Relaxed surfaces of Ge7P6Zn3 (P-4m2)

Miller indices refer to the conventional cell with roughly a = 3.9 Å, c = 21.8 Å. A slab's termination, or an adsorbate's site, needn't be the most stable one. Unless it was free, the lattice is the bulk crystal's, which may come from another functional.

A (213) slab (49 Ge, 42 P and 21 Zn atoms), relaxed in r2SCAN with the first 40 atoms held:
112
Lattice="8.6505 0 0 -1.7301 22.6454 0 0 0 25.5724" pbc="T T F"
Ge 6.055 4.61 10.691
P 6.92 11.616 10.819
Zn 0 7.45 10.912
Ge 2.595 10.278 11.134
P 0.865 14.4 11.052
P 3.46 17.275 11.264
Zn 5.19 13.107 11.357
P 6.055 20.063 11.496
Ge -0.865 15.936 11.579
Ge 1.73 0.372 11.69
Zn 1.73 18.764 11.802
Ge 4.325 3.396 11.866
Ge 4.325 21.604 12.022
P 6.92 6.35 12.059
Ge 0 1.983 12.199
P 0.865 9.137 12.292
Ge 2.595 5.007 12.376
P 3.46 12.012 12.503
Zn 5.19 7.846 12.596
P 6.055 14.797 12.736
Ge 7.785 10.674 12.818
P 0 17.672 12.948
Zn 1.73 13.504 13.041
P 2.595 20.459 13.18
Ge 4.325 16.333 13.263
Ge 6.92 0.768 13.374
Zn 6.92 19.161 13.486
Ge 0.865 3.792 13.55
P 3.46 6.746 13.743
Ge 0.865 22.001 13.706
Ge 5.19 2.379 13.883
P 6.055 9.534 13.976
Ge 7.785 5.403 14.06
P 0 12.409 14.187
Zn 1.73 8.243 14.28
P 2.595 15.193 14.42
Ge 4.325 11.071 14.502
P 5.19 18.068 14.632
Zn 6.92 13.9 14.725
P -0.865 20.856 14.865
P 0.644 5.62 7.076
Ge 2.028 0.083 7.254
Ge 4.99 3.147 7.268
P 2.043 7.331 7.25
P 5.752 11.347 7.463
Ge 5.702 19.566 7.608
P 7.17 13.054 7.682
P 2.344 17.226 7.845
Zn 7.25 6.241 7.946
Ge 6.547 22.105 8.07
P 3.448 19.197 8.176
Ge 2.75 2.332 8.296
Ge 0.949 8.994 8.303
Zn 3.724 12.018 8.305
Ge 6.655 1.401 8.567
P 5.265 5.252 8.587
Ge 1.983 21.102 8.637
Ge 6.091 14.73 8.727
Zn 0.26 17.84 8.715
P 7.538 8.34 8.944
Ge 1.082 4.173 8.951
Zn 3.537 6.869 9.134
P 1.72 11.097 9.061
P 4.035 14.057 9.39
Ge 6.007 10.031 9.452
P 6.928 16.797 9.502
Zn -0.022 12.683 9.627
Ge 2.507 15.771 9.852
P 0.579 19.791 9.939
Ge 3.478 22.598 9.958
Ge 7.825 2.968 10.091
Zn 5.128 18.407 10.082
Ge -1.114 21.358 10.275
P 1.796 5.895 10.415
Ge 3.469 1.558 10.51
P 4.302 8.73 10.492
Ge 0.851 16.774 14.92
Ge 3.437 1.222 15.012
Zn 3.435 19.589 15.204
Ge 6.116 4.102 15.297
P 0.052 7.037 15.434
Ge 6.032 22.447 15.454
Ge 1.736 2.836 15.578
Ge 4.272 5.708 15.739
P 2.646 9.904 15.688
P 5.236 12.751 15.859
Zn 6.945 8.531 15.969
P -0.871 15.637 16.084
Ge 0.917 11.529 16.231
P 1.697 18.496 16.337
Zn 3.425 14.187 16.518
P 4.084 21.514 16.58
Ge 6.074 17.21 16.666
Ge 0.372 1.332 16.916
Zn -0.148 20.093 17.007
Ge 2.737 4.393 17.171
P 5.396 7.16 17.2
Ge 4.073 0.582 17.268
Zn 4.258 9.177 17.257
Ge 5.946 11.003 17.305
Ge 0.403 5.665 17.372
P -0.621 10.212 17.419
Ge 7.021 3.331 17.466
Zn 0.662 14.835 17.607
P 1.848 12.94 17.767
Ge 2.394 16.702 17.752
Zn 5.364 20.188 17.839
P 4.506 15.951 17.879
P 0.239 22.398 18.035
P 6.962 18.721 18.193
Ge 4.656 2.767 18.565
Ge 6.92 5.769 18.697

A (118) slab (42 Ge, 36 P and 18 Zn atoms), relaxed in r2SCAN:
96
Lattice="5.4711 0 0 0 31.0612 0 0 0 23.8574" pbc="T T F"
Ge 5.437 11.21 6.454
Ge 3.96 17.71 6.605
P 4.079 5.655 6.851
P 3.793 9.592 6.876
P 4.249 21.441 6.911
P 4.193 29.119 6.905
P 3.949 1.968 7.058
P 4 25.398 7.054
Ge 4.575 13.385 7.285
Ge 5.255 15.713 7.345
Zn 5.027 7.671 7.415
Zn 5.18 0.04 7.549
Ge 5.359 19.587 7.497
Zn 5.202 23.45 7.535
Ge 5.138 3.859 7.62
Ge 5.211 27.282 7.633
Ge 2.566 9.797 8.825
Ge 1.11 11.875 8.776
Zn 2.761 5.851 8.854
P 1.334 7.778 8.908
Zn 2.928 21.555 8.905
Zn 2.889 29.205 8.922
Ge 2.76 13.697 8.955
Ge 1.495 15.765 9.023
Ge 2.955 17.708 8.978
P 1.48 23.419 9.044
P 1.457 0.025 9.056
Ge 2.782 1.95 9.088
P 1.439 3.909 9.093
P 1.577 19.632 9.066
Ge 2.82 25.333 9.078
P 1.514 27.296 9.1
Ge 5.406 7.8 10.822
P 4.087 5.845 10.855
Ge 4.004 9.838 10.851
Ge 5.446 11.8 10.94
P 4.207 21.544 10.906
P 4.192 29.226 10.925
Ge 0.114 0.064 11.014
P 4.206 1.996 10.997
Zn 0.033 3.96 11.01
Ge 4.048 13.765 11.023
Ge 0.036 15.746 11.042
P 4.214 17.716 10.983
Zn 0.117 19.641 10.962
Ge 0.123 23.446 10.994
P 4.229 25.383 10.992
Zn 0.091 27.326 11
Ge 2.771 5.902 12.816
Ge 1.313 7.883 12.834
Zn 2.768 17.689 12.848
Ge 2.85 21.585 12.844
Zn 2.853 2.008 12.895
P 1.479 3.933 12.874
Ge 2.711 9.849 12.917
P 1.471 19.652 12.86
P 1.456 23.484 12.933
Zn 2.827 25.384 12.858
P 1.493 27.326 12.865
Ge 2.858 29.264 12.863
P 1.471 0.105 12.951
Ge 1.268 11.81 13.007
Ge 2.67 13.848 13.035
P 1.351 15.804 13.003
P 4.312 2.016 14.792
Ge 4.231 5.884 14.834
P 4.175 17.739 14.765
Ge 0.046 19.699 14.769
P 4.193 21.623 14.802
P 4.25 25.414 14.757
Ge 0.085 27.377 14.779
P 4.216 29.291 14.813
Ge 0.219 3.94 14.879
Ge 0.025 7.951 14.902
P 4.07 13.871 14.95
Zn 0.153 23.504 14.936
Zn 0.193 0.093 14.952
Ge 5.301 11.852 15.033
Zn 0.026 15.797 15.003
Ge 3.845 9.774 15.081
Ge 2.402 17.79 16.237
Ge 2.476 25.428 16.225
Zn 2.445 21.609 16.308
Zn 2.467 29.259 16.322
Ge 2.623 2.061 16.361
Zn 2.291 13.977 16.443
Ge 2.519 5.936 16.512
Ge 1.839 8.263 16.572
P 1.213 19.681 16.8
P 1.264 27.311 16.804
P 1.514 0.207 16.946
P 1.057 12.057 16.982
P 1.343 15.993 17.007
P 1.458 23.591 16.952
Ge 1.225 3.938 17.253
Ge 2.702 10.438 17.404

A (001) slab (14 Ge, 12 P and 6 Zn atoms), relaxed in r2SCAN with the first 18 atoms held:
32
Lattice="5.4711 0 0 0 5.4711 0 0 0 35.9826" pbc="T T F"
Zn 0 0 12.375
Zn 2.736 2.736 12.375
P 1.368 1.368 13.703
P 4.103 4.103 13.703
Ge 2.736 0 15.078
Ge 0 2.736 15.078
P 4.103 1.368 16.453
P 1.368 4.103 16.453
Zn 0 0 17.779
Zn 2.736 2.736 17.779
P 1.368 1.368 19.113
P 4.103 4.103 19.113
Ge 2.736 0 20.493
Ge 0 2.736 20.493
Ge 4.103 1.368 21.944
Ge 1.368 4.103 21.944
Ge 0 0 23.396
Ge 2.736 2.736 23.396
Zn 0 0 7.902
P 1.543 1.543 8.23
P 3.928 3.928 8.23
Ge 2.736 0 9.66
Ge 0 2.736 9.66
P 4.108 1.363 11.05
P 1.363 4.108 11.05
Ge 1.373 1.373 24.846
Ge 4.098 4.098 24.846
Ge 2.736 0 26.311
Ge 0 2.736 26.311
P 4.281 1.19 27.746
P 1.19 4.281 27.746
Zn 2.736 2.736 28.053

A (213) slab (49 Ge, 42 P and 21 Zn atoms), relaxed in r2SCAN with the first 42 atoms held:
112
Lattice="8.6505 0 0 -1.7301 22.6454 0 0 0 25.6356" pbc="T T F"
Zn 5.19 7.846 10.642
P 6.055 14.797 10.783
Ge 7.785 10.674 10.865
P 0 17.672 10.995
Zn 1.73 13.504 11.087
P 2.595 20.459 11.227
Ge 4.325 16.333 11.31
Ge 6.92 0.768 11.42
Zn 6.92 19.161 11.533
Ge 0.865 3.792 11.597
P 3.46 6.746 11.79
Ge 0.865 22.001 11.753
Ge 5.19 2.379 11.929
P 6.055 9.534 12.022
Ge 7.785 5.403 12.106
P 0 12.409 12.234
Zn 1.73 8.243 12.326
Ge 4.325 11.071 12.549
P 2.595 15.193 12.467
P 5.19 18.068 12.679
Zn 6.92 13.9 12.771
P -0.865 20.856 12.911
Ge 0.865 16.73 12.994
Ge 3.46 1.165 13.104
Zn 3.46 19.558 13.217
Ge 6.055 4.189 13.281
Ge 6.055 22.397 13.437
P 0 7.143 13.474
Ge 1.73 2.776 13.613
P 2.595 9.93 13.706
Ge 4.325 5.8 13.79
P 5.19 12.805 13.918
Zn 6.92 8.639 14.01
Ge 0.865 11.467 14.233
P -0.865 15.59 14.151
P 1.73 18.465 14.363
Zn 3.46 14.297 14.455
P 4.325 21.252 14.595
Ge 6.055 17.126 14.678
Ge 0 1.561 14.788
Zn 0 19.954 14.901
Ge 2.595 4.585 14.965
P 7.356 7.864 6.874
P 2.349 11.717 7.243
P 3.747 13.434 7.447
Ge 5.546 0.591 7.563
Ge 1.211 3.401 7.723
P -1.217 17.383 7.66
Ge 6.281 9.417 7.89
P 0.186 19.108 7.863
Zn 4.076 6.381 7.989
Ge 7.3 2.773 8.087
Zn 0.31 12.369 8.067
Ge 3.313 1.778 8.311
P 1.793 5.646 8.391
Ge 2.643 15.1 8.479
Zn 5.434 18.118 8.511
P 4.223 8.701 8.593
Ge 5.944 4.83 8.682
Ge -0.93 20.861 8.749
Zn 0.032 7.445 8.785
P 6.95 11.503 8.817
P 0.598 14.418 9.141
Ge 2.64 10.389 9.22
P 3.436 17.172 9.254
Zn 5.203 13.058 9.379
Ge 1.764 0.351 9.63
Ge -0.948 16.099 9.65
P 5.72 20.179 9.56
Zn 1.673 18.772 9.797
Ge 4.363 3.339 9.896
Ge 4.071 21.869 9.875
Ge -0.02 2.007 10.142
P 6.996 6.348 10.141
P 0.883 9.148 10.259
Ge 2.659 4.975 10.496
P 3.514 12.019 10.631
P 5.082 7.593 15.035
Ge 4.381 0.228 15.161
P -0.762 10.303 15.342
Ge 6.865 3.239 15.372
Ge 0.754 6.146 15.496
Zn 3.302 8.974 15.691
P 1.888 13.003 15.67
Ge 6.228 11.887 15.849
P 4.334 16.001 15.817
P 6.954 18.823 16.051
Zn 0.047 14.48 16.246
P 0.88 21.721 16.23
Ge 2.631 17.565 16.392
Ge 5.023 2.13 16.636
Zn 5.12 20.301 16.674
Ge 7.524 5.132 16.831
Ge 0.948 0.595 16.9
P 1.712 7.716 16.945
P 4.81 10.4 17.012
Ge 3.393 3.961 17.202
Ge 5.536 6.83 17.199
Zn -0.357 8.976 17.233
Zn 5.881 15.154 17.307
Ge 2.528 11.167 17.351
P 7.064 13.26 17.475
Ge -1.024 17.021 17.481
P 1.09 16.288 17.606
Zn 2.082 20.468 17.623
Ge 1.394 2.769 17.855
P 3.629 18.972 17.967
P 6.092 22.198 17.965
Ge 6.892 1.608 18.096
P 6.1 8.955 18.206
Ge 3.341 6.253 18.431
Ge 8.097 3.685 18.886

A (001) slab (14 Ge, 12 P and 6 Zn atoms), relaxed in r2SCAN:
32
Lattice="5.4711 0 0 0 5.4711 0 0 0 35.9826" pbc="T T F"
Zn 0 0 7.917
P 1.544 1.544 8.233
P 3.927 3.927 8.233
Ge 2.736 0 9.663
Ge 0 2.736 9.663
P 4.11 1.361 11.054
P 1.361 4.11 11.054
Zn 0 0 12.385
Zn 2.736 2.736 12.367
P 1.37 1.37 13.709
P 4.101 4.101 13.709
Ge 2.736 0 15.089
Ge 0 2.736 15.089
Ge 4.105 1.366 16.54
Ge 1.366 4.105 16.54
Ge 0 0 17.994
Ge 2.736 2.736 17.988
Ge 1.369 1.369 19.443
Ge 4.102 4.102 19.443
Ge 2.736 0 20.893
Ge 0 2.736 20.893
P 4.105 1.366 22.273
P 1.366 4.105 22.273
Zn 0 0 23.615
Zn 2.736 2.736 23.597
P 1.375 1.375 24.929
P 4.097 4.097 24.929
Ge 2.736 0 26.32
Ge 0 2.736 26.32
P 4.279 1.192 27.75
P 1.192 4.279 27.75
Zn 2.736 2.736 28.066

A (212) slab (42 Ge, 36 P and 18 Zn atoms), relaxed in r2SCAN with the first 36 atoms held:
96
Lattice="8.6505 0 0 1.7301 22.3125 0 0 0 23.989" pbc="T T F"
Ge 6.055 1.971 10.163
P 2.595 13.005 10.182
Ge 1.73 0.537 10.388
Zn 6.92 11.693 10.388
P 8.651 4.902 10.579
P 5.19 15.856 10.61
Ge 4.325 3.538 10.793
Ge 9.516 14.497 10.824
P 2.595 7.664 11.021
P 7.785 18.618 11.053
Zn 6.92 6.354 11.227
Zn 3.46 17.3 11.259
P 5.19 10.514 11.449
Ge 1.73 21.549 11.468
Ge 0.865 9.157 11.662
Ge 6.055 20.116 11.693
Ge 2.595 2.239 11.872
P 7.785 13.274 11.891
Ge 6.92 0.805 12.098
Zn 3.46 11.961 12.098
P 5.19 5.17 12.288
P 1.73 16.125 12.32
Ge 0.865 3.807 12.502
Ge 6.055 14.766 12.533
P 7.785 7.932 12.73
P 4.325 18.887 12.762
Zn 3.46 6.622 12.936
Zn 8.651 17.569 12.969
P 1.73 10.783 13.158
Ge 6.92 21.818 13.177
Ge 6.055 9.425 13.371
Ge 2.595 20.384 13.402
Ge 7.785 2.507 13.582
P 4.325 13.542 13.601
Ge 3.46 1.073 13.807
Zn 8.651 12.229 13.807
Ge 2.388 21.65 6.947
P 7.57 4.85 7.248
Ge 3.293 2.416 7.303
P 3.976 15.994 7.251
P 8.971 6.547 7.572
P 5.265 17.766 7.573
Zn 4.934 11.185 7.811
P 3.392 9.625 7.901
Ge 8.281 13.426 7.896
Ge 8.869 21.606 8.074
Zn 5.533 5.397 8.178
Zn 1.953 16.544 8.224
Ge 1.037 1.538 8.275
Ge 3.926 19.655 8.281
P 6.061 12.986 8.434
Ge 4.956 0.538 8.468
P 3.54 4.382 8.769
Ge 7.871 8.117 8.758
Zn 1.947 11.138 8.913
P 8.607 15.554 8.896
Ge 7.943 3.27 9.037
Ge 4.276 14.448 9.084
P 5.824 7.38 9.361
Zn 6.771 17.13 9.434
P 2.326 18.477 9.448
Zn 1.8 5.967 9.468
P 8.612 10.138 9.694
Ge 5.214 21.263 9.696
Ge 9.293 19.99 9.929
Ge 4.233 8.961 9.979
P 1.792 5.348 14.003
P 6.925 16.318 14.03
Ge 5.974 4.016 14.196
Ge 2.594 14.93 14.204
P 4.348 8.232 14.503
Zn 5.225 17.798 14.622
P 9.519 19.211 14.552
Zn 8.692 6.804 14.653
P 6.856 11.092 14.916
Ge 3.41 22.202 15.017
Ge 2.575 9.848 15.109
Ge 7.835 20.872 15.269
Ge 4.448 2.557 15.501
P 1.386 13.302 15.458
Ge 8.492 1.538 15.691
Zn 5.008 12.711 15.656
P 3.625 16.403 15.723
Ge 2.151 3.829 15.791
P 7.124 5.345 15.757
Zn 5.998 7.359 15.973
Ge 6.98 14.873 15.97
Zn 2.526 18.437 16.061
P 1.078 8.431 16.229
Ge 7.641 9.222 16.158
P 6.222 19.412 16.193
P 2.844 11.904 16.302
Ge 4.184 20.286 16.377
Ge 6.29 0.71 16.756
P 4.911 15.055 16.926
Ge 8.662 3.804 17.109

A (212) slab (42 Ge, 36 P and 18 Zn atoms), relaxed in r2SCAN with the first 36 atoms held:
96
Lattice="8.6505 0 0 1.7301 22.3125 0 0 0 24.0046" pbc="T T F"
Ge 3.46 1.073 10.198
Zn 8.651 12.229 10.198
P 1.73 5.438 10.388
P 6.92 16.393 10.42
Ge 6.055 4.075 10.602
Ge 2.595 15.034 10.633
P 4.325 8.2 10.83
P 9.516 19.155 10.862
Zn 8.651 6.89 11.036
Zn 5.19 17.837 11.069
P 6.92 11.051 11.259
Ge 3.46 22.086 11.278
Ge 2.595 9.693 11.472
Ge 7.785 20.652 11.503
Ge 4.325 2.776 11.682
P 9.516 13.81 11.701
Ge 8.651 1.342 11.907
Zn 5.19 12.498 11.907
P 6.92 5.707 12.098
P 3.46 16.661 12.129
Ge 2.595 4.343 12.312
Ge 7.785 15.302 12.343
P 0.865 8.469 12.54
P 6.055 19.423 12.571
Zn 5.19 7.158 12.745
Zn 1.73 18.105 12.778
Ge 6.92 0.042 12.987
P 3.46 11.319 12.968
Ge 7.785 9.962 13.181
Ge 4.325 20.92 13.212
Ge 0.865 3.044 13.391
P 6.055 14.079 13.41
Ge 5.19 1.61 13.616
Zn 1.73 12.766 13.616
P 3.46 5.975 13.807
P 8.651 16.929 13.838
Ge 4.883 2.824 7.126
P 0.633 5.361 7.101
P 5.672 16.339 7.12
P 2.035 7.05 7.405
P 7.077 18.044 7.45
Ge 2.184 22.264 7.507
P 5.961 11.153 7.831
Ge 9.595 13.52 7.84
Zn 7.223 5.891 8
Zn 3.616 16.936 8.031
Ge 2.485 1.883 8.084
Ge 6.784 1.101 8.152
P 7.236 12.983 8.339
Ge 0.951 8.65 8.544
Ge 5.982 19.742 8.488
P 5.217 4.868 8.576
Zn 3.841 11.715 8.704
P 1.596 15.869 8.664
Ge 1.072 3.78 8.886
Ge 5.945 14.889 8.976
P 7.536 7.923 9.148
P 3.973 18.958 9.186
Zn 3.548 6.47 9.286
Zn 8.628 17.537 9.302
P 1.804 10.685 9.438
Ge 7.006 21.865 9.471
Ge 2.363 20.64 9.628
Ge 6.038 9.591 9.751
Ge 7.794 2.521 9.904
P 4.261 13.6 9.993
Ge 7.708 4.566 14.033
Ge 4.452 15.668 14.017
P 6.105 8.706 14.281
P 2.585 19.743 14.273
Zn 1.725 7.392 14.467
Zn 6.851 18.369 14.574
P 8.67 11.549 14.673
Ge 3.362 0.394 14.818
Ge 4.394 10.27 14.94
P 2.666 14.49 14.991
Ge 9.619 21.269 15.022
Ge 5.918 3.294 15.261
Ge 1.768 2.214 15.501
Zn 6.825 13.05 15.455
Ge 9.258 15.405 15.512
Ge 3.755 4.551 15.609
P 8.831 5.911 15.59
Zn 3.796 18.388 15.553
Zn 7.716 7.935 15.824
P 5.383 16.903 15.757
Ge 0.756 9.733 15.95
P 7.867 20.12 16.035
P 2.834 8.908 16.057
Ge 8.407 1.017 16.233
Ge 6.915 22.14 16.336
Zn 3.733 13.095 16.356
P 5.314 11.591 16.601
P 8.34 14.118 16.946
Ge 1.658 4.446 16.99
Ge 6.413 1.832 17.306

A (103) slab (21 Ge, 18 P and 9 Zn atoms), relaxed in r2SCAN with the first 19 atoms held:
48
Lattice="3.8686 0 0 0 24.9113 0 0 0 24.0793" pbc="T T F"
Ge 1.934 20.789 10.263
Zn 0 12.732 10.393
Ge 0 17.319 10.622
Ge 1.934 9.44 10.846
P 1.934 13.912 11.015
Zn 0 6.147 11.298
P 0 10.657 11.487
Ge 1.934 2.854 11.751
P 1.934 7.323 11.917
Zn 0 24.474 12.203
P 0 4.071 12.391
Ge 1.934 21.172 12.651
P 1.934 0.736 12.821
Ge 0 17.702 13.01
P 0 22.393 13.294
Ge 1.934 14.232 13.369
Ge 1.934 18.986 13.686
Zn 0 10.93 13.816
Ge 0 15.516 14.045
Ge 1.934 11.341 7.135
Ge 0 18.045 7.206
Zn 0 14.782 7.509
P 1.934 16.293 7.694
P 0 12.547 8.03
Ge 1.934 4.618 8.124
Zn 0 8.031 8.375
P 1.934 9.303 8.493
P 0 5.783 8.936
Ge 1.934 22.923 8.962
Zn 0 1.358 9.289
P 1.934 2.605 9.386
Ge 0 19.449 9.434
P 0 24.029 9.828
Ge 1.934 16.027 10.058
Ge 1.934 7.71 14.287
P 1.934 12.25 14.513
Zn 0 4.268 14.803
P 0 8.883 15.029
P 1.934 5.561 15.114
Ge 1.934 0.984 15.205
Zn 0 22.54 15.722
P 0 2.187 15.896
Ge 1.934 19.25 16.146
P 1.934 23.814 16.215
Ge 0 15.157 16.49
Ge 1.934 13.205 16.707
Ge 1.934 16.719 16.928
P 0 20.393 16.886

A (103) slab (21 Ge, 18 P and 9 Zn atoms), relaxed in r2SCAN with the first 19 atoms held:
48
Lattice="3.8686 0 0 0 24.9113 0 0 0 24.0793" pbc="T T F"
Ge 1.934 20.789 10.263
Zn 0 12.732 10.393
Ge 0 17.319 10.622
Ge 1.934 9.44 10.846
P 1.934 13.912 11.015
Zn 0 6.147 11.298
P 0 10.657 11.487
Ge 1.934 2.854 11.751
P 1.934 7.323 11.917
Zn 0 24.474 12.203
P 0 4.071 12.391
Ge 1.934 21.172 12.651
P 1.934 0.736 12.821
Ge 0 17.702 13.01
P 0 22.393 13.294
Ge 1.934 14.232 13.369
Ge 1.934 18.986 13.686
Zn 0 10.93 13.816
Ge 0 15.516 14.045
Ge 1.934 11.346 7.13
Ge 0 18.047 7.2
Zn 0 14.781 7.509
P 1.934 16.298 7.694
P 0 12.551 8.03
Ge 1.934 4.63 8.123
Zn 0 8.041 8.37
P 1.934 9.311 8.491
P 0 5.797 8.933
Ge 1.934 22.923 8.967
Zn 0 1.367 9.295
P 1.934 2.613 9.391
Ge 0 19.448 9.432
P 0 24.034 9.826
Ge 1.934 16.028 10.061
Ge 1.934 7.696 14.284
P 1.934 12.245 14.515
Zn 0 4.25 14.813
P 1.934 5.514 15.049
P 0 8.869 15.029
Ge 1.934 0.989 15.197
Zn 0 22.536 15.738
P 0 2.166 15.924
Ge 1.934 19.257 16.145
P 1.934 23.766 16.101
Ge 0 15.157 16.494
Ge 1.934 13.194 16.699
Ge 1.934 16.72 16.892
P 0 20.39 16.907

A (105) slab (56 Ge, 48 P and 24 Zn atoms), relaxed in r2SCAN with the first 50 atoms held:
128
Lattice="3.8686 0 0 0 58.6527 0 0 0 25.6541" pbc="T T F"
Zn 0 4.222 10.675
Zn 0 33.548 10.675
Ge 1.934 27.866 10.835
Ge 1.934 57.192 10.835
Ge 1.934 7.528 11.003
Ge 1.934 36.854 11.003
P 0 1.943 11.249
P 0 31.27 11.249
Zn 0 10.836 11.332
Zn 0 40.162 11.332
P 1.934 5.218 11.549
P 1.934 34.545 11.549
Ge 1.934 14.143 11.661
Ge 1.934 43.47 11.661
P 0 8.561 11.909
P 0 37.888 11.909
Zn 0 17.45 11.989
Zn 0 46.776 11.989
P 1.934 11.834 12.208
P 1.934 41.161 12.208
Ge 1.934 20.765 12.325
Ge 1.934 50.092 12.325
P 0 15.177 12.568
P 0 44.503 12.568
Ge 0 24.223 12.786
Ge 0 53.549 12.786
P 1.934 18.452 12.869
P 1.934 47.779 12.869
Ge 1.934 27.681 13.246
Ge 1.934 57.007 13.246
Ge 0 21.856 13.282
Ge 0 51.182 13.282
Zn 0 1.67 13.582
Zn 0 30.996 13.582
Ge 1.934 25.314 13.743
Ge 1.934 54.64 13.743
Ge 1.934 4.976 13.91
Ge 1.934 34.303 13.91
Zn 0 8.284 14.239
P 0 28.718 14.157
Zn 0 37.61 14.239
P 0 58.044 14.157
P 1.934 2.667 14.457
P 1.934 31.993 14.457
Ge 1.934 11.591 14.568
Ge 1.934 40.918 14.568
P 0 6.009 14.817
P 0 35.336 14.817
Zn 0 14.898 14.897
Zn 0 44.224 14.897
Ge 0 58.085 6.465
P 1.934 54.211 7.203
Ge 0 28.124 7.359
Ge 1.934 2.886 7.53
Ge 0 55.696 7.534
Ge 1.934 0.384 7.72
Ge 1.934 9.93 7.806
Ge 1.934 32.028 7.832
Ge 1.934 39.262 7.786
Ge 1.934 29.604 7.853
P 0 4.078 8.221
P 0 33.349 8.223
Zn 0 6.425 8.306
Zn 0 35.714 8.333
Ge 1.934 16.644 8.543
Ge 1.934 46.016 8.526
P 1.934 7.619 8.663
P 1.934 36.921 8.669
P 0 10.855 8.935
Zn 0 13.153 8.918
P 0 40.191 8.943
Zn 0 42.486 8.939
Ge 1.934 23.362 9.124
P 1.934 14.362 9.324
P 1.934 43.713 9.342
Ge 1.934 52.914 9.33
Zn 0 49.286 9.454
P 0 17.616 9.607
Zn 0 19.915 9.556
P 0 46.994 9.636
Ge 0 26.929 9.694
P 1.934 50.5 9.818
Ge 0 56.114 9.926
P 1.934 21.149 9.98
Ge 1.934 0.949 10.248
Ge 0 24.467 10.247
Ge 1.934 30.29 10.309
Ge 0 53.781 10.445
P 1.934 9.321 15.056
P 1.934 38.632 15.116
Ge 1.934 47.518 15.109
Ge 1.934 18.21 15.164
P 0 12.648 15.476
P 0 41.974 15.511
P 1.934 15.942 15.595
Ge 0 21.436 15.842
P 1.934 45.329 15.817
Ge 0 50.887 15.808
Ge 1.934 25.142 16.281
Ge 1.934 54.496 16.26
Ge 0 48.447 16.42
Ge 0 19.002 16.452
Ge 1.934 22.704 16.534
Zn 0 28.3 16.544
Zn 0 57.754 16.56
Ge 1.934 52.039 16.724
Ge 1.934 2.52 16.819
Ge 1.934 31.736 16.793
P 1.934 29.425 16.954
P 1.934 0.222 17.094
Zn 0 5.705 17.216
Zn 0 34.782 17.165
P 0 55.471 17.202
P 0 26.063 17.274
Ge 1.934 9.23 17.437
Zn 0 40.732 17.375
Ge 1.934 38.116 17.463
P 1.934 6.913 17.628
Ge 1.934 46.89 17.743
P 1.934 35.873 17.8
P 0 3.44 17.859
Zn 0 12.511 17.886
Ge 1.934 16.022 17.922
P 0 32.561 17.893
P 0 10.19 18.448
P 1.934 13.771 18.352
Ge 0 17.672 18.717
P 0 38.959 18.675

A (106) slab (56 Ge, 48 P and 24 Zn atoms), relaxed in r2SCAN with the first 48 atoms held:
128
Lattice="7.7373 0 0 0 32.0104 0 0 0 24.4785" pbc="T T F"
Ge 0 12.373 10.407
Ge 3.869 12.373 10.407
Zn 0 28.379 10.407
Zn 3.869 28.379 10.407
Ge 0 9.971 10.686
Ge 3.869 9.971 10.686
P 0 26.061 10.776
P 3.869 26.061 10.776
Ge 1.934 31.643 11.035
Ge 5.803 31.643 11.035
Ge 1.934 15.775 11.18
Ge 5.803 15.775 11.18
P 1.934 29.294 11.37
P 5.803 29.294 11.37
Ge 1.934 13.373 11.46
Ge 5.803 13.373 11.46
Zn 0 2.895 11.662
Zn 3.869 2.895 11.662
Zn 0 19.046 11.816
Zn 3.869 19.046 11.816
P 0 0.579 12.032
P 3.869 0.579 12.032
P 0 16.725 12.181
P 3.869 16.725 12.181
Ge 1.934 6.167 12.298
Ge 5.803 6.167 12.298
Ge 1.934 22.309 12.443
Ge 5.803 22.309 12.443
P 1.934 3.814 12.629
P 5.803 3.814 12.629
P 1.934 19.96 12.777
P 5.803 19.96 12.777
Ge 0 9.568 13.071
Ge 3.869 9.568 13.071
Zn 0 25.573 13.071
Zn 3.869 25.573 13.071
Ge 0 7.166 13.35
Ge 3.869 7.166 13.35
P 0 23.256 13.439
P 3.869 23.256 13.439
Ge 1.934 28.837 13.699
Ge 5.803 28.837 13.699
Ge 1.934 12.97 13.844
Ge 5.803 12.97 13.844
P 1.934 26.488 14.034
P 5.803 26.488 14.034
Ge 1.934 10.568 14.123
Ge 5.803 10.568 14.123
Ge 1.822 11.619 6.619
Ge 5.916 27.647 6.702
Ge 0.081 15.415 7.21
P 1.134 9.369 7.373
P 6.673 25.376 7.443
P 6.601 9.53 7.462
P 1.174 25.478 7.506
Ge 6.057 11.767 7.68
Ge 1.743 27.716 7.763
Ge 3.758 12.581 7.93
Ge 0.289 13.072 7.936
Ge 3.834 15.054 8.029
Ge 1.984 18.671 7.983
P 3.861 28.564 7.974
P 7.573 28.874 7.975
Ge 1.94 2.432 8.088
Ge 5.764 2.424 8.103
Zn 3.829 30.874 8.202
Zn 7.729 31.137 8.218
P 1.965 0.096 8.73
P 5.73 0.077 8.722
Ge 5.933 16.049 8.655
Ge 1.87 16.268 8.685
Ge 5.775 18.494 8.767
P 7.725 3.212 9.296
P 3.851 3.258 9.309
Zn 0.01 5.482 9.406
Zn 3.847 5.525 9.418
P 0.046 19.407 9.371
P 3.82 19.471 9.409
Zn 3.907 21.742 9.549
Zn 7.709 21.682 9.538
Ge 1.88 9.001 9.597
Ge 5.85 8.95 9.658
Ge 5.893 25.145 9.727
Ge 1.874 25.083 9.81
P 5.808 6.608 9.947
P 1.918 6.65 9.959
P 1.927 22.762 10.078
P 5.821 22.828 10.1
Zn 0 0.298 14.398
Zn 3.866 0.302 14.397
Zn 3.907 16.46 14.547
Zn 7.706 16.459 14.552
P 3.869 29.888 14.661
P 7.736 29.886 14.662
P 0 14.022 14.81
P 3.868 14.022 14.814
Ge 1.931 3.196 14.94
Ge 5.805 3.204 14.937
Ge 5.806 19.527 15.145
Ge 1.931 19.536 15.152
P 1.936 17.257 15.446
P 1.932 1.033 15.49
P 5.802 1.04 15.481
Ge 0.002 4.53 15.56
Ge 3.866 4.525 15.552
P 5.806 17.268 15.571
Zn 0.046 22.604 15.741
Zn 3.826 22.604 15.743
Ge 3.869 6.891 15.841
Ge 7.736 6.895 15.846
P 0.002 20.338 16.266
P 3.865 20.333 16.259
Ge 5.796 25.855 16.346
Ge 1.941 25.827 16.351
Zn 3.871 28.49 16.418
Zn 7.734 28.49 16.418
P 5.803 23.591 16.519
Ge 1.946 9.92 16.569
Ge 5.789 9.915 16.566
Zn 3.866 12.628 16.571
Zn 7.736 12.626 16.564
P 1.936 23.588 16.709
Ge 1.936 7.53 17.248
Ge 5.799 7.527 17.255
P 0 26.624 17.585
P 3.869 26.628 17.597
P 7.735 10.776 17.749
P 3.868 10.785 17.773
